Computed properties of Na2LiTiCl6 (P-3m1)

This crystal was built from K2LiTiCl6 (P-3m1; itself a constructed crystal) by replacing K by Na.

Method
We optimised the atoms and lattice with plane-wave HSE06, keeping the symmetry. For comparison we relaxed it with r2SCAN and the machine-learned potential SevenNet-0.

Computing times, on virtual CPUs of a shared AMD EPYC server
Method | k-points | One run
HSE06 | 5×5×5 | 1.8 min on 8 CPUs
r2SCAN | 5×5×5 | 71 s on 1 CPU
r2SCAN (second run) | 5×5×5 | 78 s on 2 CPUs
SevenNet-0 | n/a | under 1 s on 1 CPU
PBEsol+DMFT (w2dynamics) | 6×6×6 | not given
One run is the wall time to compute the 10-atom cell from scratch, at fixed geometry with those k-points, plus any analysis of its bands, orbitals and charges, which differs between methods. DMFT's k-points and times are for primitive cells, which can have fewer atoms, and one run covers its bands and all the iterations of its loop.

A machine-learned potential finds that this structure, once disturbed, distorts and gains at least 73 meV per atom. Bulk Na2LiTiCl6 was computed with parallel spins. At its relaxed geometry under PBEsol, the lower of two antiparallel starts ends within 15 meV per magnetic atom, so the true order is left open.

Structure
The crystal is trigonal (P-3m1). Its primitive cell in extended XYZ format, in Å:
10
Lattice="7.0707 0 0 -3.5354 6.1234 0 0 0 6.1942" pbc="T T T"
Li 0 0 0
Cl 1.692 0.977 4.519
Cl 1.843 5.146 1.675
Cl 5.379 0.977 4.519
Cl -1.843 5.146 1.675
Cl 3.535 4.17 4.519
Cl 0 1.954 1.675
Na 3.535 2.041 2.733
Na 0 4.082 3.462
Ti 0 0 3.097

Stability
At 0 K, PBEsol in a DFT program finds it unstable, with imaginary vibration at the zone centre (down to 73i cm⁻¹).

Properties
Property | Method and value
Band gap (eV) | HSE06 gives 2.63, r2SCAN gives 0.62
Formation energy (eV/atom) | HSE06 gives −1.857, r2SCAN gives −1.937, SevenNet-0 gives −1.726
Spin moment per atom (μB) | HSE06 gives 0.10, r2SCAN gives 0.10
Volume per atom (Å³) | HSE06 gives 26.82, r2SCAN gives 25.59, SevenNet-0 gives 26.69
Harmonic-mean hole mass (m_e) | r2SCAN gives 3.44

Dynamical mean-field theory (PBEsol+DMFT in w2dynamics; U = 4.6 eV and J = 0.57 eV on Ti d; a static U of 4 eV on Cl p) describes the paramagnet at 600 K. Such results depend on U and J, and a gap is typically 0.6 eV off. The paramagnet is an insulator, whose states are 87% Ti d just below the gap and 91% just above. It has a gap of about 1.1 eV and unscreened d moments of up to 1.0 μB.